Relaxed structures from a DFT study of F on O's site in amorphous Ga-Zn oxide (Ga:Zn = 1:1)

They can include metastable forms and reference structures, such as a clean host or a free molecule. Learned potentials proposed many of the starting structures, and made any amorphous part.

A periodic cell (FGa36O89Zn36, charge +1), relaxed in r2SCAN:
162
Lattice="12.6926 0 0 0 12.6926 0 0 0 12.6926" pbc="T T T"
Zn 10.684 2.77 0.131
O 10.992 7.876 0.137
O 4.278 9.398 0.076
O 5.611 3.033 0.203
O 7.591 12.677 0.321
O 1.987 3.453 0.379
O 11.627 4.772 0.4
Ga 7.361 6.793 0.356
O 4.296 12.613 0.431
O 8.698 2.972 0.662
Zn 7.283 10.687 0.742
Ga 1.176 1.861 0.776
Ga 2.512 9.209 0.751
O 8.88 5.899 0.903
O 9.271 10.448 1.102
Ga 8.204 1.331 1.372
O 12.155 2.281 1.36
O 2.19 10.969 1.386
O 11.938 11.766 1.481
O 4.041 5.36 1.558
O 6.085 7.257 1.583
Ga 5.128 8.803 1.567
O 0.626 8.872 1.611
Ga 3.276 12.384 1.922
Ga 5.79 3.016 2.068
Zn 2.79 4.068 2.077
Ga 10.156 11.694 2.082
O 2.064 1.069 2.206
O 3.41 8.335 2.227
Ga 0.561 10.668 2.169
O 9.669 0.742 2.288
Zn 12.134 4.233 2.255
Zn 8.705 4.494 2.325
O 6.084 10.209 2.263
O 6.688 4.555 2.423
O 6.779 1.563 2.55
Ga 5.403 5.893 2.645
Ga 12.542 7.869 2.927
Zn 11.106 1.833 3.009
O 4.275 2.968 3.136
O 10.408 3.646 3.119
O 1.263 3.895 3.222
O 12.34 6.003 3.189
O 10.839 8.266 3.384
Zn 5.979 0.093 3.452
O 4.158 12.135 3.585
Zn 1.571 2.021 3.845
Ga 2.814 7.905 3.899
O 10.296 11.417 3.947
O 8.789 5.544 4.038
Zn 10.425 6.518 4.003
O 7.935 8.726 3.974
Ga 6.762 10.074 4.023
O 0.635 10.813 3.958
O 7.544 11.793 4.011
O 5.541 6.767 4.217
O 12.484 1.321 4.335
Ga 1.134 5.468 4.32
O 2.899 6.101 4.344
Zn 9.713 9.399 4.319
O 0.988 7.873 4.366
Zn 7.456 6.915 4.541
Zn 12.083 12.033 4.588
Ga 4.316 2.907 4.939
Zn 9.974 4.149 4.974
O 3.066 9.327 5.015
Ga 3.854 10.974 5.081
Ga 8.921 11.907 5.222
F 5.774 1.623 5.334
Zn 1.128 9.606 5.416
O 2.73 2.176 5.504
O 5.625 10.504 5.456
Zn 4.396 6.27 5.671
O 0.666 4.643 5.862
O 10.598 5.911 5.944
O 4.708 4.321 6.008
O 9.237 10.255 6.004
O 10.645 2.725 6.051
Ga 12.11 1.659 6.163
O 2.712 11.634 6.403
O 11.808 12.514 6.431
O 7.708 6.967 6.46
O 8.49 0.392 6.593
Zn 2.342 0.802 6.916
Zn 1.847 3.589 6.868
O 12.594 9.629 6.901
Ga 6.735 1.464 7.016
Zn 12.098 5.466 7.044
Ga 9.32 6.516 7.109
O 4.656 7.298 7.259
Zn 9.598 1.943 7.43
O 0.746 2.009 7.402
O 7.878 2.861 7.362
Zn 6.062 10.705 7.364
Ga 9.37 9.676 7.721
Ga 12.187 11.292 7.735
Ga 4.69 4.083 7.839
Zn 6.478 7.135 7.854
O 5.317 2.356 8.015
O 6.198 12.656 7.954
O 0.55 6.663 8.067
O 9.895 7.978 8.121
Ga 0.493 8.443 8.214
Ga 2.829 11.076 8.326
O 2.963 4.025 8.371
O 4.526 10.188 8.363
O 7.726 10.27 8.425
Zn 8.29 12.149 8.403
O 8.951 5.294 8.455
Ga 3.914 8.43 8.492
O 2.209 9.154 8.489
O 10.525 10.938 8.527
O 3.213 0.274 8.612
Ga 7.529 4.119 8.669
O 11.537 4.504 8.717
O 5.97 5.101 8.685
O 10.874 1.398 8.767
O 0.929 11.475 8.897
Ga 4.866 0.911 9.098
Zn 12.339 2.703 9.103
Zn 0.254 5.562 9.626
O 7.152 7.624 9.64
Ga 10.003 4.466 9.888
Zn 9.137 7.438 9.9
O 12.567 8.904 9.906
O 8.536 0.339 10.072
O 4.176 7.596 10.098
Ga 2.746 3.636 10.22
Zn 11.036 10.168 10.239
O 8.208 3.589 10.277
O 0.907 3.669 10.297
Zn 5.659 6.399 10.335
Ga 10.089 1.302 10.429
Zn 7.31 9.426 10.372
Ga 1.226 10.22 10.544
Zn 2.265 0.39 10.573
O 3.442 1.989 10.619
O 2.845 11.197 10.619
O 5.698 0.709 10.699
O 9.435 9.302 10.787
O 10.707 3.033 10.89
O 10.089 6.052 10.854
O 3.587 5.071 11.005
Zn 2.652 6.928 10.982
Ga 7.202 12.543 11.239
O 0.837 6.296 11.319
O 6.528 10.807 11.46
O 12.375 10.869 11.469
Zn 12.639 8.003 11.803
O 1.76 8.787 11.801
Zn 4.466 11.055 11.794
O 6.474 5.583 11.932
O 0.975 0.705 12.044
Zn 7.435 3.781 12.041
O 10.613 0.63 12.051
Zn 4.633 1.538 12.146
Zn 0.652 4.515 12.153
Ga 12.139 12.41 12.381
Zn 4.661 4.786 12.535
O 7.776 8.502 12.596
Ga 9.545 9.031 12.637
Ga 10.447 6.093 12.661

A periodic cell (FGa36O89Zn36, charge +1), relaxed in HSE06:
162
Lattice="12.6926 0 0 0 12.6926 0 0 0 12.6926" pbc="T T T"
Zn 10.68 2.767 0.126
O 10.99 7.87 0.13
O 4.274 9.404 0.085
O 5.609 3.032 0.211
O 7.593 12.675 0.323
O 1.972 3.447 0.388
O 11.626 4.777 0.399
Ga 7.362 6.794 0.365
O 4.283 12.617 0.432
O 8.694 2.963 0.659
Zn 7.292 10.674 0.738
Ga 1.166 1.859 0.784
Ga 2.51 9.217 0.754
O 8.88 5.897 0.897
O 9.281 10.445 1.1
Ga 8.2 1.33 1.371
O 12.15 2.283 1.359
O 2.187 10.966 1.403
O 11.934 11.757 1.47
O 4.047 5.351 1.563
O 6.078 7.256 1.579
Ga 5.121 8.799 1.568
O 0.619 8.876 1.62
Ga 3.269 12.386 1.921
Ga 5.794 3.02 2.07
Zn 2.793 4.057 2.074
Ga 10.157 11.699 2.073
O 2.066 1.074 2.206
O 3.403 8.329 2.217
Ga 0.555 10.667 2.169
O 9.667 0.74 2.278
Zn 12.133 4.241 2.253
Zn 8.708 4.505 2.331
O 6.087 10.192 2.262
O 6.69 4.553 2.423
O 6.777 1.563 2.543
Ga 5.407 5.889 2.641
Ga 12.536 7.872 2.93
Zn 11.098 1.841 3.005
O 4.286 2.974 3.144
O 10.412 3.654 3.121
O 1.266 3.898 3.226
O 12.354 6.008 3.195
Zn 5.981 0.09 3.441
O 10.842 8.261 3.402
O 4.159 12.132 3.576
Zn 1.56 2.02 3.847
Ga 2.8 7.915 3.886
O 10.276 11.428 3.938
O 8.799 5.546 4.043
Zn 10.442 6.513 4.023
O 7.925 8.729 3.99
Ga 6.751 10.07 4.024
O 0.612 10.82 3.952
O 7.53 11.785 4.021
O 5.547 6.742 4.216
O 12.476 1.318 4.336
Ga 1.141 5.465 4.319
O 2.89 6.122 4.344
Zn 9.701 9.409 4.3
O 0.985 7.887 4.357
Zn 7.456 6.91 4.547
Zn 12.061 12.035 4.586
Ga 4.309 2.914 4.941
Zn 9.968 4.142 4.978
O 3.062 9.339 4.986
Ga 3.854 10.976 5.074
Ga 8.905 11.903 5.223
F 5.772 1.646 5.346
Zn 1.124 9.611 5.399
O 2.733 2.172 5.503
O 5.617 10.501 5.452
Zn 4.391 6.273 5.669
O 0.689 4.665 5.871
O 10.648 2.709 6.042
O 4.683 4.32 6.02
O 10.596 5.901 5.956
O 9.251 10.263 6.001
Ga 12.111 1.649 6.164
O 2.728 11.633 6.406
O 11.831 12.508 6.436
O 7.714 6.955 6.463
O 8.48 0.392 6.588
Zn 2.346 0.797 6.921
Zn 1.853 3.582 6.866
O 12.614 9.623 6.904
Ga 6.73 1.475 7.02
Zn 12.108 5.474 7.046
Ga 9.321 6.514 7.114
O 4.657 7.308 7.258
Zn 9.593 1.938 7.413
O 0.744 2.01 7.394
O 7.874 2.862 7.366
Zn 6.049 10.714 7.363
Ga 9.377 9.685 7.713
Ga 12.201 11.279 7.731
Ga 4.691 4.082 7.846
Zn 6.479 7.127 7.845
O 5.324 2.362 8.032
O 6.197 12.668 7.952
O 0.55 6.67 8.075
O 9.882 7.983 8.113
Ga 0.511 8.446 8.219
Ga 2.834 11.074 8.328
O 2.968 4.015 8.377
O 4.527 10.184 8.369
O 7.732 10.278 8.411
Zn 8.26 12.161 8.405
O 8.953 5.292 8.453
Ga 3.92 8.428 8.498
O 2.22 9.15 8.489
O 10.546 10.922 8.52
O 3.224 0.269 8.612
Ga 7.531 4.123 8.667
O 11.532 4.51 8.723
O 5.973 5.099 8.682
O 10.861 1.408 8.766
O 0.94 11.463 8.89
Ga 4.865 0.916 9.103
Zn 12.328 2.712 9.096
Zn 0.256 5.56 9.624
O 7.155 7.632 9.633
Ga 9.998 4.469 9.889
Zn 9.14 7.441 9.896
O 12.582 8.906 9.906
O 8.53 0.34 10.077
O 4.177 7.582 10.094
Ga 2.743 3.63 10.221
Zn 11.043 10.158 10.232
O 8.202 3.602 10.274
O 0.908 3.668 10.294
Zn 5.681 6.414 10.335
Ga 10.085 1.302 10.424
Zn 7.329 9.441 10.354
Ga 1.23 10.219 10.545
Zn 2.269 0.384 10.586
O 3.441 1.985 10.618
O 2.843 11.195 10.621
O 5.698 0.699 10.698
O 9.441 9.299 10.794
O 10.69 3.032 10.886
O 10.076 6.048 10.857
O 3.572 5.057 11.021
Zn 2.66 6.916 10.992
Ga 7.202 12.543 11.246
O 0.838 6.295 11.316
O 6.539 10.808 11.459
O 12.38 10.873 11.457
Zn 12.647 8 11.801
O 1.762 8.792 11.81
Zn 4.468 11.056 11.799
O 6.473 5.593 11.938
O 10.625 0.627 12.033
Zn 7.437 3.786 12.041
O 0.973 0.702 12.056
Zn 4.64 1.538 12.144
Zn 0.654 4.517 12.149
Ga 12.14 12.405 12.374
Zn 4.668 4.787 12.537
O 7.789 8.495 12.608
Ga 9.55 9.027 12.64
Ga 10.444 6.091 12.658

A periodic cell (FGa36O89Zn36, charge -1), relaxed in r2SCAN:
162
Lattice="12.6926 0 0 0 12.6926 0 0 0 12.6926" pbc="T T T"
O 4.285 9.375 0.038
Zn 10.68 2.748 0.096
O 10.986 7.86 0.09
O 5.596 3.023 0.248
O 7.648 12.645 0.285
O 1.968 3.462 0.427
O 11.6 4.783 0.416
Ga 7.362 6.764 0.441
O 4.352 12.593 0.443
O 8.7 2.949 0.658
Ga 2.514 9.249 0.728
Ga 1.178 1.85 0.779
Zn 7.295 10.672 0.757
O 8.894 5.889 0.966
O 9.29 10.437 1.119
O 12.144 2.27 1.335
Ga 8.21 1.302 1.361
O 2.243 11.001 1.381
Ga 5.106 8.752 1.534
O 11.945 11.776 1.47
O 4.022 5.32 1.606
O 6.047 7.202 1.644
O 0.597 8.948 1.599
Ga 3.357 12.402 1.953
Ga 5.761 2.973 2.144
Zn 2.839 3.963 2.15
Ga 10.172 11.66 2.132
O 2.117 1.084 2.2
O 3.371 8.336 2.189
O 6.056 10.151 2.228
Ga 0.611 10.74 2.184
O 9.673 0.714 2.3
Zn 12.137 4.231 2.256
Zn 8.713 4.444 2.337
O 6.706 4.514 2.4
O 6.747 1.49 2.469
Ga 5.386 5.809 2.701
Ga 12.511 7.913 2.905
Zn 11.102 1.831 2.998
O 10.429 3.65 3.124
O 1.238 3.853 3.216
O 12.393 6.037 3.206
O 4.315 3.027 3.305
O 10.76 8.191 3.259
Zn 6.173 0.066 3.624
O 4.259 12.181 3.602
O 7.759 11.567 3.802
Zn 1.599 1.976 3.874
Ga 2.71 8.004 3.862
O 7.882 8.573 3.888
O 0.832 11.049 3.942
Zn 10.444 6.473 4.023
Ga 6.788 9.984 3.958
O 10.431 11.339 3.963
O 8.803 5.476 4.076
Ga 1.134 5.391 4.308
O 2.788 6.221 4.321
O 5.539 6.552 4.324
O 0.917 8.145 4.333
Zn 9.655 9.265 4.28
O 12.451 1.391 4.351
Zn 7.438 6.807 4.579
Zn 12.125 12.102 4.601
Zn 9.962 4.132 5.003
O 3.151 9.372 4.981
F 7.134 0.965 5.146
Ga 3.916 11.027 5.07
Ga 4.448 2.729 5.178
Ga 8.976 11.808 5.179
Zn 1.224 9.813 5.417
O 5.713 10.585 5.402
O 2.679 2.096 5.502
Zn 4.24 6.263 5.704
O 0.674 4.647 5.879
O 9.185 10.088 5.936
O 10.607 5.968 5.975
O 10.692 2.806 6.118
Ga 12.15 1.728 6.214
O 4.117 4.362 6.206
O 2.769 11.616 6.44
O 7.726 7 6.468
O 12.199 12.554 6.464
Ga 6.267 1.808 6.614
O 9.114 0.106 6.663
Zn 1.991 3.641 6.817
Zn 2.274 0.798 6.937
O 0.021 9.657 6.909
Zn 12.115 5.477 7.058
O 7.758 2.795 7.227
Ga 9.305 6.5 7.164
O 4.628 7.385 7.227
Zn 9.49 1.911 7.305
Zn 6.076 10.832 7.311
O 0.767 2.133 7.46
O 6.175 0.198 7.729
Ga 9.371 9.732 7.704
Zn 6.448 7.114 7.815
Ga 12.271 11.293 7.762
Ga 4.527 4.251 8.017
O 0.611 6.666 8.074
O 9.835 7.998 8.162
Ga 0.573 8.447 8.206
Zn 8.146 12.367 8.257
O 5.413 2.66 8.393
O 8.855 5.172 8.384
O 4.61 10.241 8.391
O 7.731 10.402 8.391
Ga 2.913 11.137 8.384
Ga 3.971 8.479 8.529
O 10.632 10.87 8.505
O 3.284 0.355 8.608
Ga 7.362 3.968 8.612
O 2.813 4.098 8.556
O 2.265 9.2 8.571
O 10.837 1.493 8.714
O 5.958 5.235 8.653
O 11.504 4.598 8.757
O 0.997 11.513 8.946
Ga 4.967 0.986 9.044
Zn 12.308 2.776 9.074
Zn 0.274 5.566 9.643
O 7.139 7.704 9.607
Ga 9.884 4.468 9.842
Zn 9.102 7.496 9.938
O 12.599 8.895 9.887
O 8.512 0.34 10.024
O 4.201 7.579 10.105
O 8.073 3.56 10.248
Zn 7.308 9.529 10.239
Zn 11.05 10.13 10.234
Ga 10.065 1.316 10.362
Ga 2.658 3.622 10.364
O 0.811 3.662 10.408
Zn 5.748 6.462 10.37
Ga 1.261 10.224 10.517
Zn 2.296 0.39 10.595
O 2.9 11.206 10.61
O 5.661 0.612 10.682
O 3.378 1.999 10.761
O 9.414 9.343 10.812
O 10.582 3.064 10.877
O 9.937 6.032 10.866
Zn 2.674 6.915 10.999
O 3.535 5.072 11.101
Ga 7.221 12.525 11.217
O 0.839 6.314 11.341
O 6.555 10.788 11.463
O 12.394 10.851 11.458
Zn 12.649 8.026 11.795
O 1.771 8.804 11.79
Zn 4.512 11.065 11.795
O 10.633 0.64 11.978
Zn 7.399 3.741 12.043
O 6.475 5.592 11.968
O 0.985 0.672 12.068
Zn 4.663 1.522 12.158
Zn 0.638 4.55 12.218
Ga 12.131 12.396 12.362
Zn 4.668 4.784 12.579
Ga 10.41 6.083 12.646
O 7.787 8.465 12.677
Ga 9.536 9.024 12.654

A periodic cell (FGa36O89Zn36, charge -1), relaxed in HSE06:
162
Lattice="12.6926 0 0 0 12.6926 0 0 0 12.6926" pbc="T T T"
O 4.285 9.38 0.047
Zn 10.676 2.747 0.093
O 10.982 7.858 0.088
O 5.594 3.026 0.252
O 7.652 12.645 0.281
O 1.953 3.462 0.446
O 11.602 4.79 0.415
Ga 7.361 6.766 0.441
O 4.334 12.597 0.441
O 8.697 2.942 0.656
Ga 2.518 9.256 0.732
Ga 1.172 1.85 0.792
Zn 7.3 10.67 0.753
O 8.89 5.887 0.952
O 9.295 10.434 1.118
O 12.139 2.271 1.339
Ga 8.206 1.301 1.357
O 2.244 10.996 1.404
Ga 5.105 8.751 1.535
O 11.943 11.764 1.457
O 4.03 5.314 1.612
O 6.045 7.203 1.637
O 0.595 8.944 1.605
Ga 3.353 12.405 1.956
Ga 5.765 2.977 2.143
Ga 10.175 11.666 2.116
O 2.117 1.086 2.206
Zn 2.843 3.96 2.155
O 3.371 8.333 2.182
O 6.061 10.139 2.227
Ga 0.604 10.732 2.179
O 9.672 0.713 2.287
Zn 12.139 4.235 2.256
Zn 8.715 4.459 2.342
O 6.708 4.513 2.404
O 6.74 1.488 2.451
Ga 5.394 5.809 2.696
Ga 12.51 7.908 2.904
Zn 11.095 1.837 2.997
O 10.432 3.656 3.127
O 1.242 3.86 3.226
O 12.401 6.037 3.207
O 4.326 3.024 3.306
O 10.772 8.187 3.281
Zn 6.17 0.09 3.638
O 4.258 12.178 3.601
O 7.734 11.575 3.837
Zn 1.59 1.981 3.881
Ga 2.713 8.003 3.851
O 7.87 8.587 3.904
O 0.789 11.021 3.938
O 10.409 11.347 3.948
Zn 10.46 6.47 4.04
Ga 6.773 9.991 3.963
O 8.812 5.484 4.077
Ga 1.143 5.4 4.308
O 2.794 6.229 4.321
O 5.545 6.543 4.317
O 0.923 8.122 4.323
Zn 9.642 9.283 4.251
O 12.446 1.379 4.353
Zn 7.44 6.811 4.584
Zn 12.108 12.097 4.599
Zn 9.957 4.126 5.005
O 3.137 9.381 4.956
F 7.141 1.028 5.129
Ga 3.908 11.027 5.067
Ga 4.448 2.736 5.179
Ga 8.974 11.799 5.186
Zn 1.209 9.786 5.399
O 5.694 10.57 5.404
O 2.683 2.102 5.506
Zn 4.25 6.264 5.702
O 0.695 4.678 5.886
O 9.212 10.09 5.934
O 10.604 5.955 5.985
O 10.693 2.786 6.103
Ga 12.145 1.709 6.214
O 4.133 4.365 6.207
O 2.785 11.622 6.445
O 7.729 6.985 6.472
O 12.174 12.54 6.464
Ga 6.273 1.817 6.623
O 9.086 0.108 6.66
Zn 1.988 3.638 6.815
Zn 2.295 0.801 6.942
O 0.031 9.644 6.912
Zn 12.123 5.489 7.061
O 7.756 2.803 7.241
Ga 9.305 6.496 7.166
O 4.632 7.394 7.229
Zn 9.487 1.908 7.291
Zn 6.064 10.831 7.311
O 0.761 2.126 7.448
O 6.179 0.196 7.723
Ga 9.376 9.728 7.696
Zn 6.45 7.106 7.813
Ga 12.277 11.279 7.753
Ga 4.536 4.234 8.01
O 0.606 6.675 8.088
O 9.827 7.997 8.156
Ga 0.584 8.451 8.216
Zn 8.143 12.358 8.264
O 5.413 2.648 8.394
O 8.86 5.177 8.391
O 4.604 10.238 8.396
O 7.736 10.397 8.379
Ga 2.911 11.136 8.384
Ga 3.972 8.478 8.531
O 10.642 10.856 8.496
O 3.294 0.348 8.614
Ga 7.372 3.979 8.617
O 2.827 4.081 8.552
O 2.271 9.196 8.571
O 10.826 1.502 8.716
O 5.957 5.224 8.653
O 11.5 4.601 8.759
O 1.001 11.499 8.932
Ga 4.977 0.974 9.037
Zn 12.301 2.782 9.062
Zn 0.268 5.566 9.647
O 7.141 7.705 9.606
Ga 9.886 4.472 9.847
Zn 9.104 7.494 9.934
O 12.608 8.9 9.892
O 8.508 0.343 10.029
O 4.199 7.572 10.1
Zn 7.323 9.535 10.231
Zn 11.053 10.13 10.227
O 8.073 3.576 10.251
Ga 10.06 1.32 10.36
Ga 2.658 3.621 10.357
O 0.815 3.668 10.4
Zn 5.755 6.467 10.365
Ga 1.26 10.227 10.518
Zn 2.303 0.389 10.615
O 2.891 11.207 10.612
O 5.664 0.613 10.677
O 3.366 2.002 10.773
O 9.421 9.339 10.816
O 10.571 3.064 10.875
O 9.941 6.032 10.869
Zn 2.677 6.91 11.005
O 3.521 5.064 11.112
Ga 7.22 12.527 11.219
O 0.838 6.318 11.341
O 12.395 10.864 11.444
O 6.56 10.791 11.457
Zn 12.656 8.028 11.799
O 1.772 8.815 11.8
Zn 4.51 11.065 11.8
O 10.643 0.641 11.963
Zn 7.399 3.749 12.047
O 6.469 5.601 11.972
O 0.983 0.673 12.085
Zn 4.668 1.524 12.153
Zn 0.643 4.553 12.213
Ga 12.133 12.399 12.356
Zn 4.668 4.784 12.581
Ga 10.411 6.083 12.645
O 7.796 8.459 12.68
Ga 9.538 9.021 12.654
